Relaxed crystal structures

CdInBiTe (Cmmm), relaxed in r2SCAN+rVV10:
{"group": "Cmmm", "cell": {"a": 11.437, "b": 11.366, "c": 4.719}, "sites": [["Cd", "4g", 0.1795, 0, 0], ["Te", "4h", 0.3193, 0, 0.5], ["Bi", "4i", 0, 0.1811, 0], ["In", "4j", 0, 0.322, 0.5]]}

CdInBiTe (P2/m), relaxed in r2SCAN+rVV10:
{"group": "P2/m", "cell": {"a": 7.475, "b": 4.663, "c": 8.038, "beta": 90.56}, "sites": [["Cd", "2m", 0.0815, 0, 0.2448], ["Bi", "2m", 0.7327, 0, 0.0977], ["Te", "2n", 0.2503, 0.5, 0.3836], ["In", "2n", 0.6168, 0.5, 0.2742]]}

Bi2Te3 (R-3m), relaxed in PBEsol:
{"group": "R-3m", "cell": {"a": 4.377, "c": 30.417}, "sites": [["Bi", "6c", 0, 0, 0.3997], ["Te", "6c", 0, 0, 0.2103], ["Te", "3a", 0, 0, 0]]}

Bi2Po2Te (R-3m), relaxed in r2SCAN+rVV10:
{"group": "R-3m", "cell": {"a": 4.459, "c": 31.493}, "sites": [["Bi", "6c", 0, 0, 0.397], ["Po", "6c", 0, 0, 0.2126], ["Te", "3a", 0, 0, 0]]}

Bi2PoTe2 (P21/m), relaxed in r2SCAN+rVV10:
{"group": "P2_1/m", "cell": {"a": 7.663, "b": 4.428, "c": 10.801, "beta": 103.7}, "sites": [["Bi", "2e", 0.149, 0.25, 0.192], ["Bi", "2e", 0.353, 0.25, 0.8065], ["Po", "2e", 0.9598, 0.25, 0.6349], ["Te", "2e", 0.5344, 0.25, 0.3551], ["Te", "2e", 0.7503, 0.25, 0.0019]]}

Bi2PoTe2 (C2/m), relaxed in r2SCAN+rVV10:
{"group": "C2/m", "cell": {"a": 21.111, "b": 4.428, "c": 7.666, "beta": 96.83}, "sites": [["Bi", "4i", 0.0967, 0, 0.6991], ["Bi", "4i", 0.5963, 0, 0.1969], ["Po", "4i", 0.183, 0, 0.3923], ["Te", "4i", 0.6776, 0, 0.8921], ["Te", "2a", 0, 0, 0], ["Te", "2d", 0, 0.5, 0.5]]}

Bi2PoTe2 (R-3m), relaxed in r2SCAN+rVV10:
{"group": "R-3m", "cell": {"a": 4.426, "c": 62.958}, "sites": [["Po", "6c", 0, 0, 0.3565], ["Bi", "6c", 0, 0, 0.052], ["Te", "6c", 0, 0, 0.2492], ["Bi", "6c", 0, 0, 0.4496], ["Te", "6c", 0, 0, 0.1432]]}

Bi2PoTe2 (C2/m), relaxed in r2SCAN+rVV10:
{"group": "C2/m", "cell": {"a": 21.088, "b": 4.429, "c": 7.667, "beta": 97.11}, "sites": [["Po", "4i", 0.0663, 0, 0.8528], ["Te", "4i", 0.5725, 0, 0.3572], ["Bi", "4i", 0.1549, 0, 0.55], ["Bi", "4i", 0.6518, 0, 0.0505], ["Te", "4i", 0.2507, 0, 0.2497]]}
